Relaxed structures from a DFT study of an adlayer of NH3 on Rh(111)

They can include metastable forms and reference structures, such as a clean host or a free molecule. Learned potentials proposed many of the starting structures, and made any amorphous part.

A slab (H21N7Rh64), relaxed in rev-vdW-DF2 with the first 32 atoms held:
92
Lattice="10.7803 0 0 -5.3901 9.336 0 0 0 22.5" pbc="T T F"
Rh 0 1.556 6
Rh 2.695 1.556 6
Rh 5.39 1.556 6
Rh 8.085 1.556 6
Rh -1.347 3.89 6
Rh 1.347 3.89 6
Rh 4.043 3.89 6
Rh 6.738 3.89 6
Rh -2.695 6.224 6
Rh 0 6.224 6
Rh 2.695 6.224 6
Rh 5.39 6.224 6
Rh -4.043 8.558 6
Rh -1.348 8.558 6
Rh 1.348 8.558 6
Rh 4.043 8.558 6
Rh 1.347 0.778 8.2
Rh 4.043 0.778 8.2
Rh 6.738 0.778 8.2
Rh 9.433 0.778 8.2
Rh 0 3.112 8.2
Rh 2.695 3.112 8.2
Rh 5.39 3.112 8.2
Rh 8.085 3.112 8.2
Rh -1.347 5.446 8.2
Rh 1.347 5.446 8.2
Rh 4.043 5.446 8.2
Rh 6.738 5.446 8.2
Rh -2.695 7.78 8.2
Rh 0 7.78 8.2
Rh 2.695 7.78 8.2
Rh 5.39 7.78 8.2
Rh 8.079 4.668 10.341
Rh -0.005 0.012 10.366
Rh 2.693 0.002 10.362
Rh 8.082 0.006 10.37
Rh 1.338 2.339 10.363
Rh 4.037 2.345 10.359
Rh 6.731 2.336 10.364
Rh 9.424 2.326 10.394
Rh -0.001 4.669 10.367
Rh 2.696 4.687 10.408
Rh 5.375 4.678 10.4
Rh -1.344 7.008 10.39
Rh 1.336 6.998 10.399
Rh 4.042 7 10.396
Rh 6.733 7.006 10.363
Rh -0.013 9.331 10.362
Rh 5.375 1.549 12.503
Rh 2.686 1.562 12.508
Rh -1.373 3.894 12.507
Rh 1.339 3.88 12.514
Rh 6.75 3.894 12.519
Rh -2.702 6.215 12.5
Rh -4.056 8.566 12.514
Rh 1.329 8.586 12.506
Rh 4.048 8.575 12.508
Rh 0.003 1.561 12.601
Rh 8.062 1.558 12.609
Rh 4.04 3.876 12.598
Rh -0.022 6.217 12.611
Rh 2.681 6.237 12.617
Rh 5.404 6.232 12.611
Rh -1.369 8.572 12.599
N 0.166 1.586 14.764
N 7.807 1.615 14.768
N 4.066 3.608 14.757
H 6.661 5.711 14.85
N -0.199 5.798 14.786
N 5.812 6.294 14.794
N 2.647 6.779 14.772
H 1.869 7.457 14.761
N -1.498 8.682 14.763
H 6.797 1.466 14.89
H 1.17 1.717 14.937
H 3.732 2.642 14.865
H 0.428 4.991 14.916
H -1.169 5.458 14.865
H 3.507 7.324 14.914
H 3.327 0.183 14.95
H 6.075 7.27 14.983
H 8.054 2.553 15.108
H 5.029 3.669 15.108
H -1.978 7.858 15.142
H -0.135 0.684 15.152
H -0.355 2.366 15.179
H -0.564 8.796 15.174
H 8.321 0.882 15.269
H 3.439 4.236 15.273
H 5.128 5.976 15.493
H 2.515 6.104 15.542
H -0.016 6.509 15.506

A slab (H21N7Rh64), relaxed in rev-vdW-DF2 with the first 32 atoms held:
92
Lattice="10.7803 0 0 -5.3901 9.336 0 0 0 22.5" pbc="T T F"
Rh 0 1.556 6
Rh 2.695 1.556 6
Rh 5.39 1.556 6
Rh 8.085 1.556 6
Rh -1.347 3.89 6
Rh 1.347 3.89 6
Rh 4.043 3.89 6
Rh 6.738 3.89 6
Rh -2.695 6.224 6
Rh 0 6.224 6
Rh 2.695 6.224 6
Rh 5.39 6.224 6
Rh -4.043 8.558 6
Rh -1.348 8.558 6
Rh 1.348 8.558 6
Rh 4.043 8.558 6
Rh 1.347 0.778 8.2
Rh 4.043 0.778 8.2
Rh 6.738 0.778 8.2
Rh 9.433 0.778 8.2
Rh 0 3.112 8.2
Rh 2.695 3.112 8.2
Rh 5.39 3.112 8.2
Rh 8.085 3.112 8.2
Rh -1.347 5.446 8.2
Rh 1.347 5.446 8.2
Rh 4.043 5.446 8.2
Rh 6.738 5.446 8.2
Rh -2.695 7.78 8.2
Rh 0 7.78 8.2
Rh 2.695 7.78 8.2
Rh 5.39 7.78 8.2
Rh 4.035 7.003 10.34
Rh -0.004 0.012 10.363
Rh 2.693 0.004 10.367
Rh 8.079 0.001 10.364
Rh -1.35 2.337 10.361
Rh 1.344 2.327 10.4
Rh 4.034 2.346 10.402
Rh 6.729 2.343 10.359
Rh -0.006 4.673 10.363
Rh 2.686 4.666 10.366
Rh 5.388 4.664 10.399
Rh 8.077 4.679 10.402
Rh -1.35 6.998 10.396
Rh 1.333 7.009 10.393
Rh 6.737 6.998 10.36
Rh 0 9.334 10.367
Rh 5.392 1.546 12.519
Rh 8.072 1.557 12.502
Rh -1.349 3.883 12.52
Rh 1.324 3.892 12.518
Rh 2.7 6.24 12.507
Rh 5.357 6.254 12.521
Rh 4.043 8.547 12.511
Rh -4.068 8.56 12.504
Rh -1.357 8.569 12.519
Rh -0.025 1.553 12.602
Rh 2.691 1.551 12.597
Rh 4.026 3.904 12.604
Rh 6.735 3.885 12.592
Rh -2.719 6.234 12.602
Rh -0.003 6.222 12.594
Rh 1.35 8.568 12.6
N 2.825 1.313 14.769
N -0.271 1.469 14.762
N 6.843 3.648 14.763
N 3.814 4.233 14.771
N 0.094 5.981 14.766
N -2.937 6.561 14.77
N 1.538 8.724 14.763
H 7.344 0.319 14.894
H 3.835 1.21 14.937
H 9.496 1.586 14.886
H 6.399 2.737 14.943
H 2.794 4.228 14.908
H -0.342 5.063 14.932
H 4.149 5.197 14.911
H 6.834 6.731 14.893
H -2.444 7.45 14.928
H 2.367 0.418 14.981
H 7.849 3.57 14.962
H 1.092 5.913 14.998
H 0.007 0.547 15.12
H 2.193 8.012 15.108
H 0.216 2.232 15.246
H 6.415 4.38 15.341
H -0.353 6.704 15.342
H 0.638 8.686 15.253
H 2.433 2.055 15.36
H 4.264 3.591 15.436
H -2.604 5.851 15.434

A slab (H21N7Rh64), relaxed in rev-vdW-DF2 with the first 32 atoms held:
92
Lattice="10.7803 0 0 -5.3901 9.336 0 0 0 22.5" pbc="T T F"
Rh 0 1.556 6
Rh 2.695 1.556 6
Rh 5.39 1.556 6
Rh 8.085 1.556 6
Rh -1.347 3.89 6
Rh 1.347 3.89 6
Rh 4.043 3.89 6
Rh 6.738 3.89 6
Rh -2.695 6.224 6
Rh 0 6.224 6
Rh 2.695 6.224 6
Rh 5.39 6.224 6
Rh -4.043 8.558 6
Rh -1.348 8.558 6
Rh 1.348 8.558 6
Rh 4.043 8.558 6
Rh 1.347 0.778 8.2
Rh 4.043 0.778 8.2
Rh 6.738 0.778 8.2
Rh 9.433 0.778 8.2
Rh 0 3.112 8.2
Rh 2.695 3.112 8.2
Rh 5.39 3.112 8.2
Rh 8.085 3.112 8.2
Rh -1.347 5.446 8.2
Rh 1.347 5.446 8.2
Rh 4.043 5.446 8.2
Rh 6.738 5.446 8.2
Rh -2.695 7.78 8.2
Rh 0 7.78 8.2
Rh 2.695 7.78 8.2
Rh 5.39 7.78 8.2
Rh 2.694 0.001 10.361
Rh 8.086 0.008 10.365
Rh 10.771 0.009 10.371
Rh 1.335 2.338 10.367
Rh 4.037 2.342 10.357
Rh 6.738 2.339 10.37
Rh 9.425 2.338 10.436
Rh -0.006 4.664 10.368
Rh 2.698 4.676 10.4
Rh 5.378 4.677 10.402
Rh 8.082 4.665 10.366
Rh -1.351 7.011 10.362
Rh 1.348 7.002 10.359
Rh 4.035 6.996 10.4
Rh 6.728 7.002 10.357
Rh -0.01 9.334 10.362
Rh 5.372 1.549 12.5
Rh 2.692 1.557 12.505
Rh 1.338 3.894 12.516
Rh 6.73 3.895 12.524
Rh -2.697 6.24 12.502
Rh -0.015 6.235 12.502
Rh -4.044 8.558 12.503
Rh 1.331 8.568 12.504
Rh 4.033 8.565 12.516
Rh 0.011 1.546 12.61
Rh 8.057 1.554 12.607
Rh -1.354 3.915 12.608
Rh 4.035 3.878 12.602
Rh 2.667 6.242 12.615
Rh 5.399 6.234 12.603
Rh -1.356 8.563 12.606
H 6.758 1.227 14.843
N 7.78 1.333 14.773
N 0.327 1.443 14.777
N 4.113 3.548 14.77
N -1.429 4.269 14.774
H -1.018 5.21 14.845
N 2.314 6.346 14.778
N 5.625 6.49 14.77
H 1.698 7.169 14.842
N -1.377 8.572 14.776
H 0.912 0.601 14.866
H 3.725 2.598 14.851
H 6.644 6.596 14.867
H 8.22 0.445 15.048
H 0.891 2.263 15.035
H 5.108 3.517 15.028
H -2.422 4.327 15.037
H 1.769 5.512 15.032
H 5.179 7.387 15.005
H 3.507 0.069 15.096
H -1.851 7.724 15.103
H -0.411 8.592 15.117
H -0.49 1.349 15.392
H 8.078 2.099 15.388
H -0.919 3.633 15.398
H 3.589 4.178 15.388
H 5.303 5.743 15.396
H 3.109 6.474 15.415

A slab (H24N8Rh64), relaxed in rev-vdW-DF2 with the first 32 atoms held:
96
Lattice="10.7803 0 0 -5.3901 9.336 0 0 0 22.5" pbc="T T F"
Rh 0 1.556 6
Rh 2.695 1.556 6
Rh 5.39 1.556 6
Rh 8.085 1.556 6
Rh -1.347 3.89 6
Rh 1.347 3.89 6
Rh 4.043 3.89 6
Rh 6.738 3.89 6
Rh -2.695 6.224 6
Rh 0 6.224 6
Rh 2.695 6.224 6
Rh 5.39 6.224 6
Rh -4.043 8.558 6
Rh -1.348 8.558 6
Rh 1.348 8.558 6
Rh 4.043 8.558 6
Rh 1.347 0.778 8.2
Rh 4.043 0.778 8.2
Rh 6.738 0.778 8.2
Rh 9.433 0.778 8.2
Rh 0 3.112 8.2
Rh 2.695 3.112 8.2
Rh 5.39 3.112 8.2
Rh 8.085 3.112 8.2
Rh -1.347 5.446 8.2
Rh 1.347 5.446 8.2
Rh 4.043 5.446 8.2
Rh 6.738 5.446 8.2
Rh -2.695 7.78 8.2
Rh 0 7.78 8.2
Rh 2.695 7.78 8.2
Rh 5.39 7.78 8.2
Rh 2.689 0.005 10.359
Rh 10.77 0.009 10.393
Rh 1.346 2.329 10.39
Rh 4.032 2.343 10.393
Rh 6.732 2.339 10.359
Rh 9.429 2.333 10.359
Rh -0.006 4.673 10.358
Rh 2.692 4.667 10.359
Rh 5.389 4.663 10.39
Rh 8.075 4.677 10.393
Rh -1.349 6.997 10.39
Rh 1.337 7.011 10.393
Rh 4.036 7.007 10.359
Rh 6.734 7.001 10.358
Rh -0.004 9.335 10.359
Rh 2.693 9.33 10.39
Rh 5.387 1.552 12.509
Rh 8.066 1.564 12.51
Rh -1.351 3.886 12.509
Rh 1.329 3.898 12.511
Rh 2.691 6.22 12.509
Rh 5.371 6.232 12.51
Rh -4.046 8.554 12.509
Rh -1.366 8.566 12.511
Rh -0.015 1.561 12.594
Rh 2.69 1.553 12.59
Rh 4.027 3.895 12.594
Rh 6.733 3.887 12.591
Rh -2.711 6.229 12.594
Rh -0.005 6.221 12.59
Rh 1.332 8.563 12.594
Rh 4.038 8.555 12.591
N 2.809 1.301 14.771
N -0.183 1.808 14.771
N 6.856 3.632 14.771
N 3.864 4.141 14.77
N 0.107 5.965 14.771
N -2.884 6.476 14.771
N 4.157 8.303 14.771
N 1.163 8.805 14.77
H 2.367 0.387 14.935
H 9.583 1.88 14.931
H 6.421 2.714 14.934
H 7.866 3.547 14.948
H 2.851 4.216 14.934
H -0.338 5.051 14.929
H 4.29 5.06 14.95
H 6.881 6.544 14.925
H 3.719 7.386 14.934
H 0.149 8.874 14.929
H 6.974 0.389 14.956
H 3.817 1.212 14.952
H 0.238 2.729 14.951
H 1.115 5.871 14.957
H -2.467 7.399 14.952
H 5.166 8.217 14.952
H 0.228 1.1 15.391
H 2.396 2.013 15.386
H 4.275 3.43 15.387
H 6.442 4.338 15.392
H -2.474 5.77 15.394
H -0.306 6.676 15.386
H 1.574 8.092 15.386
H 3.741 9.012 15.387

A slab (H24N8Rh64), relaxed in rev-vdW-DF2 with the first 32 atoms held:
96
Lattice="10.7803 0 0 -5.3901 9.336 0 0 0 22.5" pbc="T T F"
Rh 0 1.556 6
Rh 2.695 1.556 6
Rh 5.39 1.556 6
Rh 8.085 1.556 6
Rh -1.347 3.89 6
Rh 1.347 3.89 6
Rh 4.043 3.89 6
Rh 6.738 3.89 6
Rh -2.695 6.224 6
Rh 0 6.224 6
Rh 2.695 6.224 6
Rh 5.39 6.224 6
Rh -4.043 8.558 6
Rh -1.348 8.558 6
Rh 1.348 8.558 6
Rh 4.043 8.558 6
Rh 1.347 0.778 8.2
Rh 4.043 0.778 8.2
Rh 6.738 0.778 8.2
Rh 9.433 0.778 8.2
Rh 0 3.112 8.2
Rh 2.695 3.112 8.2
Rh 5.39 3.112 8.2
Rh 8.085 3.112 8.2
Rh -1.347 5.446 8.2
Rh 1.347 5.446 8.2
Rh 4.043 5.446 8.2
Rh 6.738 5.446 8.2
Rh -2.695 7.78 8.2
Rh 0 7.78 8.2
Rh 2.695 7.78 8.2
Rh 5.39 7.78 8.2
Rh 2.688 0.006 10.359
Rh 5.386 -0.001 10.359
Rh 10.769 0.01 10.394
Rh 1.345 2.329 10.391
Rh 4.032 2.344 10.393
Rh 6.731 2.34 10.359
Rh 9.429 2.333 10.358
Rh -0.006 4.674 10.359
Rh 2.691 4.667 10.359
Rh 5.388 4.663 10.391
Rh 8.075 4.678 10.393
Rh -1.35 6.997 10.39
Rh 1.337 7.012 10.393
Rh 4.036 7.007 10.359
Rh 6.734 7.001 10.359
Rh 2.693 9.331 10.391
Rh 5.386 1.553 12.509
Rh 8.065 1.565 12.511
Rh -1.352 3.887 12.509
Rh 1.328 3.899 12.511
Rh 2.69 6.22 12.509
Rh 5.371 6.233 12.511
Rh -4.048 8.555 12.509
Rh -1.368 8.567 12.511
Rh -0.016 1.562 12.594
Rh 2.69 1.554 12.59
Rh 4.027 3.896 12.595
Rh 6.732 3.888 12.591
Rh -2.711 6.23 12.595
Rh -0.005 6.222 12.59
Rh 1.331 8.564 12.595
Rh 4.037 8.556 12.591
N 2.796 1.313 14.769
N -0.202 1.8 14.771
N 6.859 3.644 14.771
N 3.866 4.149 14.771
N 0.107 5.969 14.77
N -2.882 6.487 14.772
N 4.136 8.295 14.771
N 1.147 8.813 14.772
H 2.354 0.4 14.938
H 9.561 1.856 14.916
H 6.426 2.726 14.943
H 7.869 3.564 14.946
H 2.853 4.23 14.936
H -0.336 5.054 14.93
H 4.296 5.067 14.945
H 6.883 6.561 14.926
H -2.463 7.411 14.943
H 3.685 7.382 14.921
H 0.13 8.882 14.916
H 6.952 0.4 14.954
H 3.803 1.227 14.963
H 0.204 2.725 14.963
H 1.115 5.878 14.957
H 5.141 8.195 14.968
H 0.21 1.091 15.39
H 2.375 2.032 15.369
H 4.274 3.439 15.392
H 6.443 4.355 15.384
H -2.473 5.786 15.402
H -0.309 6.68 15.384
H 1.551 8.108 15.401
H 3.72 9.005 15.386

A slab (H24N8Rh64), relaxed in rev-vdW-DF2 with the first 32 atoms held:
96
Lattice="10.7803 0 0 -5.3901 9.336 0 0 0 22.5" pbc="T T F"
Rh 0 1.556 6
Rh 2.695 1.556 6
Rh 5.39 1.556 6
Rh 8.085 1.556 6
Rh -1.347 3.89 6
Rh 1.347 3.89 6
Rh 4.043 3.89 6
Rh 6.738 3.89 6
Rh -2.695 6.224 6
Rh 0 6.224 6
Rh 2.695 6.224 6
Rh 5.39 6.224 6
Rh -4.043 8.558 6
Rh -1.348 8.558 6
Rh 1.348 8.558 6
Rh 4.043 8.558 6
Rh 1.347 0.778 8.2
Rh 4.043 0.778 8.2
Rh 6.738 0.778 8.2
Rh 9.433 0.778 8.2
Rh 0 3.112 8.2
Rh 2.695 3.112 8.2
Rh 5.39 3.112 8.2
Rh 8.085 3.112 8.2
Rh -1.347 5.446 8.2
Rh 1.347 5.446 8.2
Rh 4.043 5.446 8.2
Rh 6.738 5.446 8.2
Rh -2.695 7.78 8.2
Rh 0 7.78 8.2
Rh 2.695 7.78 8.2
Rh 5.39 7.78 8.2
Rh 2.694 0 10.384
Rh 5.379 -0.001 10.385
Rh 8.084 0 10.384
Rh 10.769 -0.001 10.385
Rh 4.037 2.339 10.356
Rh 9.427 2.339 10.356
Rh 1.342 2.354 10.377
Rh 6.732 2.354 10.377
Rh -0.012 4.667 10.385
Rh 2.694 4.668 10.384
Rh 5.379 4.667 10.385
Rh 8.084 4.668 10.384
Rh -4.048 7.022 10.377
Rh -1.353 7.007 10.356
Rh 1.342 7.022 10.377
Rh 4.037 7.007 10.356
Rh -0.009 1.56 12.494
Rh 2.688 1.56 12.494
Rh 5.381 1.56 12.494
Rh 8.078 1.56 12.494
Rh -2.702 6.228 12.494
Rh -0.009 6.228 12.494
Rh 2.688 6.228 12.494
Rh 5.381 6.228 12.494
Rh -1.356 3.883 12.611
Rh 1.339 3.889 12.61
Rh 4.034 3.883 12.611
Rh 6.729 3.889 12.61
Rh -4.051 8.557 12.61
Rh -1.356 8.552 12.611
Rh 1.339 8.557 12.611
Rh 4.034 8.551 12.611
H 0.505 0.377 14.837
H 2.155 0.378 14.845
H 5.896 0.378 14.837
H 7.545 0.379 14.845
N -1.365 3.354 14.782
N 4.025 3.354 14.782
N 1.331 4.434 14.773
N 6.721 4.434 14.773
H 0.505 5.044 14.838
H 2.155 5.045 14.845
H 5.896 5.045 14.838
H 7.546 5.045 14.845
N -1.365 8.023 14.782
N 4.025 8.023 14.782
N -4.059 9.102 14.774
N 1.331 9.103 14.774
H -0.543 2.74 14.859
H 3.199 2.745 14.855
H 4.847 2.741 14.859
H 8.589 2.745 14.855
H -2.191 7.414 14.856
H -0.542 7.41 14.859
H 3.198 7.415 14.856
H 4.847 7.409 14.859
H 1.328 3.736 15.532
H 6.719 3.736 15.532
H -1.365 4.057 15.535
H 4.025 4.058 15.535
H -4.062 8.405 15.533
H 1.328 8.406 15.534
H -1.365 8.727 15.533
H 4.025 8.727 15.534

A slab (H24N8Rh64), relaxed in rev-vdW-DF2 with the first 32 atoms held:
96
Lattice="10.7803 0 0 -5.3901 9.336 0 0 0 22.5" pbc="T T F"
Rh 0 1.556 6
Rh 2.695 1.556 6
Rh 5.39 1.556 6
Rh 8.085 1.556 6
Rh -1.347 3.89 6
Rh 1.347 3.89 6
Rh 4.043 3.89 6
Rh 6.738 3.89 6
Rh -2.695 6.224 6
Rh 0 6.224 6
Rh 2.695 6.224 6
Rh 5.39 6.224 6
Rh -4.043 8.558 6
Rh -1.348 8.558 6
Rh 1.348 8.558 6
Rh 4.043 8.558 6
Rh 1.347 0.778 8.2
Rh 4.043 0.778 8.2
Rh 6.738 0.778 8.2
Rh 9.433 0.778 8.2
Rh 0 3.112 8.2
Rh 2.695 3.112 8.2
Rh 5.39 3.112 8.2
Rh 8.085 3.112 8.2
Rh -1.347 5.446 8.2
Rh 1.347 5.446 8.2
Rh 4.043 5.446 8.2
Rh 6.738 5.446 8.2
Rh -2.695 7.78 8.2
Rh 0 7.78 8.2
Rh 2.695 7.78 8.2
Rh 5.39 7.78 8.2
Rh 4.038 2.337 10.341
Rh -0.003 0.01 10.399
Rh 8.081 0.007 10.364
Rh 1.334 2.33 10.36
Rh 6.738 2.343 10.393
Rh 9.422 2.329 10.398
Rh -0.007 4.673 10.367
Rh 2.688 4.681 10.368
Rh 5.387 4.671 10.365
Rh 8.074 4.665 10.366
Rh -4.042 7.012 10.361
Rh -1.348 7.012 10.399
Rh 1.337 6.995 10.4
Rh 4.033 7.005 10.36
Rh -2.704 9.328 10.396
Rh -0.005 9.333 10.368
Rh 2.701 1.584 12.501
Rh 5.363 1.57 12.508
Rh -1.357 3.904 12.512
Rh 1.356 3.885 12.506
Rh 4.025 3.879 12.523
Rh -2.709 6.214 12.513
Rh 5.386 6.234 12.499
Rh 4.025 8.55 12.515
Rh 1.35 8.564 12.512
Rh 0.005 1.572 12.608
Rh 8.071 1.555 12.602
Rh 6.716 3.908 12.605
Rh -0.01 6.22 12.606
Rh 2.703 6.222 12.602
Rh -4.055 8.554 12.602
Rh -1.351 8.58 12.607
N 7.825 1.325 14.772
N 0.081 1.797 14.773
N 6.555 4.125 14.767
N -0.111 5.902 14.775
N 2.947 6.206 14.766
N -4.185 8.344 14.779
N -1.207 8.776 14.771
H 6.802 1.329 14.881
H -0.363 2.713 14.917
H 0.391 5.012 14.9
H 6.154 5.067 14.865
H 3.964 6.308 14.876
H -0.193 8.852 14.926
H 8.165 0.377 14.982
H 3.262 2.629 14.988
H -1.108 5.736 14.968
H -3.748 7.435 14.975
H 5.587 8.262 14.963
H 3.732 0.309 15.085
H 1.053 1.841 15.106
H 5.901 3.44 15.164
H 7.468 4.097 15.237
H 2.653 5.312 15.176
H 2.478 7.004 15.211
H -0.43 1.079 15.297
H -1.58 7.984 15.305
H 8.252 2.014 15.403
H 0.271 6.616 15.408
H -3.769 9.079 15.362
N 3.063 2.284 15.952
H 3.967 2.2 16.431
H 2.556 3.032 16.439
